Relaxed structures: I4/mmm In(001) on Pnma Pt3Ge2(101)

10 cells of In(001) on 1 of Pt3Ge2(101), with [120] along [010]; the film is strained by +2.4% and −4.8% in the plane and +3.0% along its normal. The learned potential PET-MAD placed the film on the substrate, for up to three pairs of terminations. DFT then relaxed up to 6 Å on each side of the interface, with the rest of the substrate held and the rest of the film rigid, and the same atoms of each slab alone.

The interface (Ge32In50Pt48), relaxed in r2SCAN+rVV10:
130
Lattice="7.5684 0 0 0 14.0786 0 0 0 35.84" pbc="T T F"
Ge 0.168 3.671 6.509
Ge 3.618 3.673 6.508
Ge 5.673 6.946 6.58
Pt 0.4 6.091 7.246
Pt 3.382 6.093 7.249
Pt 1.893 10.262 7.198
Pt 4.279 8.827 7.511
Pt 7.072 8.831 7.507
Pt 5.676 4.605 7.587
Ge 1.89 7.96 7.892
Ge 3.954 11.27 7.966
Ge 7.403 11.272 7.966
Ge 5.678 0.618 8.182
Pt 1.894 3.962 8.341
Pt 0.406 13.825 8.557
Pt 3.38 13.824 8.559
Pt 4.229 2.517 8.803
Pt 7.126 2.519 8.802
Ge 1.893 1.608 9.328
Pt 5.677 12.498 9.29
Ge 3.949 5.052 9.517
Ge 7.409 5.055 9.515
Ge 5.677 8.542 9.575
Pt 1.893 11.768 9.61
Pt 3.311 7.646 10.082
Pt 0.47 7.651 10.081
Pt 4.214 10.44 10.447
Pt 7.139 10.446 10.45
Pt 5.675 6.374 10.882
Ge 1.892 9.573 10.927
Ge 5.675 2.318 10.994
Pt 1.891 5.444 11.045
Ge 3.641 12.948 11.022
Ge 0.15 12.952 11.023
Pt 0.44 1.439 11.472
Pt 3.342 1.435 11.473
Pt 4.233 4.199 11.936
Pt 7.12 4.199 11.936
Pt 5.676 14.059 12.089
Ge 1.892 3.317 12.432
Ge 0.196 6.733 12.513
Ge 3.589 6.733 12.513
Ge 5.676 10.222 12.507
Pt 1.899 13.516 12.848
Pt 0.455 9.366 13.028
Pt 3.336 9.362 13.048
Pt 4.252 12.113 13.489
Pt 7.121 12.11 13.475
Pt 5.681 7.883 13.572
Ge 3.913 0.624 13.929
Ge 7.451 0.611 13.928
Ge 5.685 4.043 14.039
Ge 1.901 11.238 13.995
Pt 1.894 7.332 14.305
Pt 0.433 3.133 14.494
Pt 3.357 3.161 14.488
Pt 4.228 5.932 14.976
Pt 7.133 5.931 14.994
Pt 5.687 1.806 15.348
Ge 1.872 5.019 15.439
Ge 7.391 8.579 15.426
Pt 1.904 0.915 15.501
Ge 4.008 8.511 15.464
Ge 5.7 11.982 15.585
Pt 3.36 11.025 16.063
Pt 0.438 11.076 16.068
Pt 4.255 13.775 16.678
Pt 7.143 13.825 16.793
Ge 0.104 2.25 16.903
Ge 3.668 2.219 16.855
Pt 1.917 8.739 16.872
Ge 5.699 5.604 17.019
Pt 5.672 9.743 16.954
Ge 1.933 12.911 16.95
Pt 3.282 4.7 17.52
Pt 0.497 4.644 17.663
Pt 7.131 7.474 17.788
Pt 5.649 3.335 18.044
Pt 4.234 7.438 17.975
Ge 1.865 6.688 18.36
In 5.615 12.088 18.62
In 0.317 10.05 18.682
In 3.469 10.01 18.753
In 5.496 0.836 18.999
In 2.164 2.877 19.235
In 1.123 0.086 19.352
In 4.323 5.264 20.009
In 5.766 8.116 20.103
In 7.123 3.968 20.266
In 1.829 11.564 20.785
In 1.259 6.928 20.954
In 6.581 13.091 21.624
In 4.765 2.268 21.667
In 4.608 10.725 21.856
In 0.103 9.51 22.088
In 3.197 13.862 22.112
In 2.355 4.311 22.167
In 0.372 1.753 22.253
In 6.406 5.96 22.392
In 3.683 7.781 22.409
In 5.901 1.263 24.629
In 2.874 2.671 24.629
In 7.415 4.079 24.629
In 4.388 5.486 24.629
In 1.36 6.894 24.629
In 5.901 8.302 24.629
In 2.874 9.71 24.629
In 7.415 11.118 24.629
In 4.388 12.526 24.629
In 1.36 13.934 24.629
In 3.628 0.552 27.01
In 0.601 1.96 27.01
In 5.142 3.368 27.01
In 2.115 4.776 27.01
In 6.656 6.184 27.01
In 3.628 7.592 27.01
In 0.601 9 27.01
In 5.142 10.408 27.01
In 2.115 11.815 27.01
In 6.656 13.223 27.01
In 5.899 1.258 29.414
In 2.871 2.666 29.414
In 7.412 4.074 29.414
In 4.385 5.481 29.414
In 1.358 6.889 29.414
In 5.899 8.297 29.414
In 2.871 9.705 29.414
In 7.412 11.113 29.414
In 4.385 12.521 29.414
In 1.358 13.929 29.414

The strained slab of I4/mmm In(001) alone (In50), relaxed in r2SCAN+rVV10:
50
Lattice="7.5684 0 0 0 14.0786 0 0 0 23.04" pbc="T T F"
In 5.892 1.293 6.655
In 2.856 2.707 6.651
In 7.402 4.112 6.653
In 4.38 5.517 6.653
In 1.354 6.926 6.655
In 5.889 8.332 6.654
In 2.861 9.75 6.653
In 7.416 11.141 6.654
In 4.386 12.557 6.654
In 1.352 13.965 6.657
In 3.623 0.592 9.119
In 0.593 1.999 9.121
In 5.134 3.404 9.116
In 2.111 4.815 9.123
In 6.65 6.221 9.121
In 3.623 7.632 9.115
In 0.597 9.034 9.123
In 5.14 10.444 9.118
In 2.114 11.855 9.123
In 6.652 13.259 9.118
In 5.923 1.314 11.522
In 2.896 2.722 11.522
In 7.437 4.129 11.522
In 4.41 5.537 11.522
In 1.382 6.945 11.522
In 5.923 8.353 11.522
In 2.896 9.761 11.522
In 7.437 11.169 11.522
In 4.41 12.577 11.522
In 1.382 13.985 11.522
In 3.651 0.603 13.903
In 0.623 2.011 13.903
In 5.164 3.419 13.903
In 2.137 4.827 13.903
In 6.678 6.235 13.903
In 3.651 7.643 13.903
In 0.623 9.05 13.903
In 5.164 10.458 13.903
In 2.137 11.866 13.903
In 6.678 13.274 13.903
In 5.921 1.309 16.307
In 2.894 2.717 16.307
In 7.435 4.125 16.307
In 4.407 5.532 16.307
In 1.38 6.94 16.307
In 5.921 8.348 16.307
In 2.894 9.756 16.307
In 7.435 11.164 16.307
In 4.407 12.572 16.307
In 1.38 13.979 16.307

The interface (Ge32In50Pt48), relaxed in r2SCAN+rVV10:
130
Lattice="7.5684 0 0 0 14.0786 0 0 0 36" pbc="T T F"
Ge 5.681 8.495 6.56
Pt 0.443 7.722 7.047
Pt 3.348 7.723 7.047
Pt 1.897 11.914 7.004
Pt 4.287 10.455 7.196
Pt 7.074 10.457 7.197
Ge 1.894 9.595 7.64
Ge 5.673 2.371 7.72
Pt 5.679 6.357 7.753
Ge 3.929 12.877 7.78
Ge 7.433 12.878 7.783
Pt 1.895 5.582 7.967
Pt 0.442 1.477 8.406
Pt 3.344 1.476 8.403
Pt 4.261 4.214 8.664
Pt 7.094 4.219 8.654
Pt 5.677 0.117 8.824
Ge 1.892 3.36 9.1
Ge 0.091 6.673 9.259
Ge 3.699 6.671 9.258
Ge 5.676 10.269 9.29
Pt 1.894 13.502 9.486
Pt 0.467 9.361 9.844
Pt 3.311 9.359 9.839
Pt 4.234 12.163 10.251
Pt 7.12 12.166 10.254
Pt 5.673 7.98 10.418
Ge 3.93 0.631 10.716
Ge 7.428 0.63 10.715
Ge 1.892 11.267 10.718
Ge 5.678 4.03 10.779
Pt 1.893 7.324 11.072
Pt 0.457 3.163 11.296
Pt 3.327 3.158 11.301
Pt 4.231 5.934 11.697
Pt 7.122 5.941 11.703
Pt 1.892 0.956 12.243
Pt 5.676 1.891 12.203
Ge 1.892 5.052 12.208
Ge 3.98 8.506 12.22
Ge 7.373 8.506 12.22
Ge 5.676 11.889 12.322
Pt 0.436 11.023 12.813
Pt 3.349 11.017 12.806
Pt 4.23 13.804 13.222
Pt 7.123 13.806 13.218
Ge 1.893 12.912 13.646
Pt 5.682 9.736 13.714
Ge 0.214 2.216 13.765
Ge 3.578 2.221 13.758
Ge 5.671 5.694 13.763
Pt 1.892 8.826 13.784
Pt 0.433 4.811 14.24
Pt 3.346 4.822 14.252
Pt 5.675 3.341 14.738
Pt 4.234 7.576 14.736
Pt 7.124 7.556 14.722
Ge 1.875 6.676 15.19
Ge 0.163 10.068 15.266
Ge 3.615 10.081 15.255
Ge 5.672 13.627 15.331
Pt 1.904 2.787 15.636
Pt 0.429 12.709 15.756
Pt 3.338 12.709 15.76
Pt 7.12 1.415 16.308
Pt 5.664 11.238 16.276
Pt 4.262 1.409 16.357
Ge 1.897 0.49 16.633
Ge 4.047 3.991 16.558
Ge 7.323 4.019 16.561
Ge 5.699 7.338 16.846
Pt 1.891 10.591 17.065
Pt 3.313 6.399 17.279
Pt 0.421 6.393 17.374
Pt 4.222 9.154 17.785
Pt 7.085 9.25 17.812
Ge 3.945 11.737 18.079
Ge 7.403 11.782 18.067
Ge 1.859 8.326 18.189
Pt 5.625 5.039 18.274
In 1.957 4.281 18.439
In 5.763 2.297 18.535
In 3.589 0.347 19.001
In 0.515 0.605 19.075
In 4.206 7.004 19.825
In 5.457 10.015 20.041
In 1.886 11.667 20.136
In 7.459 5.886 20.156
In 6.032 13.011 20.481
In 0.746 8.79 20.605
In 4.822 4.079 20.814
In 2.023 2.641 20.901
In 2.416 5.778 22.04
In 4.66 1.267 22.072
In 3.265 9.086 22.211
In 0.956 14.048 22.279
In 6.066 7.702 22.379
In 7.283 3.74 22.532
In 7.238 10.93 22.525
In 3.784 12.244 22.474
In 3.311 0.227 24.775
In 0.283 1.634 24.775
In 4.824 3.042 24.775
In 1.797 4.45 24.775
In 6.338 5.858 24.775
In 3.311 7.266 24.775
In 0.283 8.674 24.775
In 4.824 10.082 24.775
In 1.797 11.489 24.775
In 6.338 12.897 24.775
In 5.579 0.924 27.155
In 2.552 2.332 27.155
In 7.093 3.74 27.155
In 4.065 5.148 27.155
In 1.038 6.555 27.155
In 5.579 7.963 27.155
In 2.552 9.371 27.155
In 7.093 10.779 27.155
In 4.065 12.187 27.155
In 1.038 13.595 27.155
In 3.308 0.222 29.56
In 0.281 1.629 29.56
In 4.822 3.037 29.56
In 1.795 4.445 29.56
In 6.336 5.853 29.56
In 3.308 7.261 29.56
In 0.281 8.669 29.56
In 4.822 10.077 29.56
In 1.795 11.485 29.56
In 6.336 12.892 29.56

The interface (Ge32In50Pt48), relaxed in r2SCAN+rVV10:
130
Lattice="7.5684 0 0 0 14.0786 0 0 0 36" pbc="T T F"
Ge 5.68 0.623 6.575
Pt 1.894 4.023 6.971
Pt 0.437 13.936 7.077
Pt 3.352 13.938 7.078
Pt 4.289 2.599 7.205
Pt 7.069 2.6 7.207
Ge 1.893 1.73 7.653
Pt 5.679 12.536 7.729
Ge 3.949 5.032 7.758
Ge 7.408 5.033 7.758
Ge 5.678 8.527 7.937
Pt 1.894 11.786 7.974
Pt 0.408 7.628 8.335
Pt 3.377 7.625 8.334
Pt 4.25 10.383 8.646
Pt 7.104 10.388 8.642
Pt 5.677 6.303 9.023
Ge 1.892 9.513 9.027
Ge 5.675 2.38 9.3
Ge 0.073 12.847 9.271
Ge 3.717 12.844 9.27
Pt 1.893 5.558 9.383
Pt 3.309 1.454 9.847
Pt 0.469 1.458 9.851
Pt 4.22 4.262 10.242
Pt 7.132 4.265 10.242
Pt 5.674 0.09 10.424
Ge 1.892 3.361 10.725
Ge 0.151 6.79 10.774
Ge 3.639 6.788 10.771
Ge 5.677 10.236 10.772
Pt 1.892 13.488 11.075
Pt 0.457 9.342 11.261
Pt 3.324 9.337 11.262
Pt 4.237 12.129 11.728
Pt 7.115 12.135 11.732
Pt 5.676 7.915 11.86
Ge 3.98 0.624 12.228
Ge 7.373 0.624 12.228
Ge 1.892 11.213 12.234
Ge 5.676 4.039 12.309
Pt 1.892 7.376 12.652
Pt 0.447 3.189 12.822
Pt 3.341 3.188 12.824
Pt 4.249 5.961 13.24
Pt 7.115 5.954 13.23
Pt 5.685 1.891 13.705
Ge 1.892 5.08 13.714
Ge 3.925 8.524 13.714
Ge 7.447 8.511 13.728
Pt 1.896 0.983 13.774
Ge 5.681 11.922 13.821
Pt 0.439 11.037 14.284
Pt 3.361 11.05 14.275
Pt 4.23 13.813 14.739
Pt 7.143 13.799 14.714
Pt 5.69 9.726 15.11
Ge 1.88 12.919 15.189
Ge 0.197 2.241 15.267
Ge 3.606 2.235 15.263
Pt 1.914 8.853 15.293
Ge 5.699 5.805 15.387
Pt 3.371 4.846 15.766
Pt 0.417 4.886 15.808
Pt 5.676 3.365 16.273
Pt 4.271 7.64 16.376
Pt 7.149 7.694 16.448
Ge 1.909 6.727 16.615
Ge 0.114 10.199 16.683
Ge 3.701 10.163 16.656
Ge 5.721 13.585 16.801
Pt 1.91 2.772 17.11
Pt 3.291 12.647 17.291
Pt 0.485 12.639 17.407
Pt 4.244 1.291 17.794
Pt 7.107 1.377 17.788
Pt 5.659 11.27 17.839
Ge 3.99 3.87 18.091
Ge 7.401 3.899 18.073
Ge 1.886 0.512 18.224
In 5.637 8.707 18.649
In 3.672 6.511 18.935
In 2.057 10.785 18.909
In 0.65 7.3 19.148
In 4.213 13.121 19.832
In 5.487 2.13 20.052
In 1.943 3.777 20.149
In 7.075 11.919 20.098
In 6.308 5.223 20.296
In 0.696 0.791 20.599
In 2.912 8.757 20.922
In 4.87 10.828 22.14
In 2.071 12.375 22.052
In 3.202 1.459 22.245
In 1.313 6.272 22.229
In 0.258 9.658 22.169
In 5.5 7.456 22.32
In 4.078 4.508 22.375
In 5.969 14.057 22.427
In 7.334 3.152 22.5
In 0.374 0.873 24.785
In 4.915 2.281 24.785
In 1.887 3.689 24.785
In 6.428 5.097 24.785
In 3.401 6.505 24.785
In 0.374 7.912 24.785
In 4.915 9.32 24.785
In 1.887 10.728 24.785
In 6.428 12.136 24.785
In 3.401 13.544 24.785
In 5.669 0.163 27.165
In 2.642 1.571 27.165
In 7.183 2.978 27.165
In 4.156 4.386 27.165
In 1.128 5.794 27.165
In 5.669 7.202 27.165
In 2.642 8.61 27.165
In 7.183 10.018 27.165
In 4.156 11.425 27.165
In 1.128 12.833 27.165
In 0.371 0.868 29.57
In 4.912 2.276 29.57
In 1.885 3.684 29.57
In 6.426 5.092 29.57
In 3.399 6.499 29.57
In 0.371 7.907 29.57
In 4.912 9.315 29.57
In 1.885 10.723 29.57
In 6.426 12.131 29.57
In 3.399 13.539 29.57
